Relaxed crystal structures

KPd2Hg3 (Cmcm), relaxed in r2SCAN:
{"group": "Cmcm", "cell": {"a": 11.164, "b": 8.912, "c": 5.881}, "sites": [["K", "4c", 0, 0.1506, 0.25], ["Pd", "8e", 0.2916, 0, 0], ["Hg", "4c", 0, 0.538, 0.25], ["Hg", "8g", 0.1975, 0.7705, 0.25]]}

KPd2Hg3 (P6/mmm), relaxed in r2SCAN:
{"group": "P6/mmm", "cell": {"a": 6.278, "c": 4.161}, "sites": [["K", "1a", 0, 0, 0], ["Pd", "2c", "1/3", "2/3", 0], ["Hg", "3g", 0.5, 0, 0.5]]}

MgPd8Sb2 (P4/mmm), relaxed in r2SCAN:
{"group": "P4/mmm", "cell": {"a": 3.991, "c": 11.589}, "sites": [["Mg", "1a", 0, 0, 0], ["Sb", "2g", 0, 0, 0.3192], ["Pd", "2e", 0, 0.5, 0.5], ["Pd", "2h", 0.5, 0.5, 0.3304], ["Pd", "4i", 0, 0.5, 0.1527]]}

Ca6Pd5 (C2/m), relaxed in r2SCAN:
{"group": "C2/m", "cell": {"a": 14.119, "b": 3.923, "c": 10.51, "beta": 106.33}, "sites": [["Ca", "4i", 0.1314, 0, 0.9934], ["Ca", "4i", 0.3952, 0, 0.3141], ["Ca", "4i", 0.1344, 0, 0.3426], ["Pd", "4i", 0.5319, 0, 0.1365], ["Pd", "4i", 0.7364, 0, 0.2065], ["Pd", "2c", 0, 0, 0.5]]}

Ca6Pd5 (Immm), relaxed in r2SCAN-L:
{"group": "Immm", "cell": {"a": 4.977, "b": 7.041, "c": 14.952}, "sites": [["Ca", "4g", 0, 0.2484, 0], ["Ca", "8l", 0, 0.2508, 0.3321], ["Pd", "2b", 0, 0.5, 0.5], ["Pd", "4i", 0, 0, 0.1655], ["Pd", "4j", 0.5, 0, 0.3317]]}

Ca6Pd5 (C2/m), relaxed in r2SCAN-L:
{"group": "C2/m", "cell": {"a": 14.179, "b": 3.956, "c": 10.51, "beta": 106.58}, "sites": [["Ca", "4i", 0.1317, 0, 0.994], ["Ca", "4i", 0.3958, 0, 0.3139], ["Ca", "4i", 0.1351, 0, 0.3437], ["Pd", "4i", 0.5315, 0, 0.1378], ["Pd", "4i", 0.7374, 0, 0.2079], ["Pd", "2c", 0, 0, 0.5]]}
